Relaxed crystal structures

TaMnSi (Ima2), no spin, relaxed in r2SCAN:
{"group": "Ima2", "cell": {"a": 6.908, "b": 10.937, "c": 6.372}, "sites": [["Ta", "4b", 0.25, 0.0017, 0], ["Ta", "4b", 0.25, 0.2188, 0.3648], ["Ta", "4b", 0.25, 0.6969, 0.885], ["Mn", "4a", 0, 0, 0.3399], ["Mn", "8c", 0.0325, 0.6242, 0.2099], ["Si", "4b", 0.25, 0.025, 0.5964], ["Si", "8c", 0.0059, 0.6675, 0.584]]}
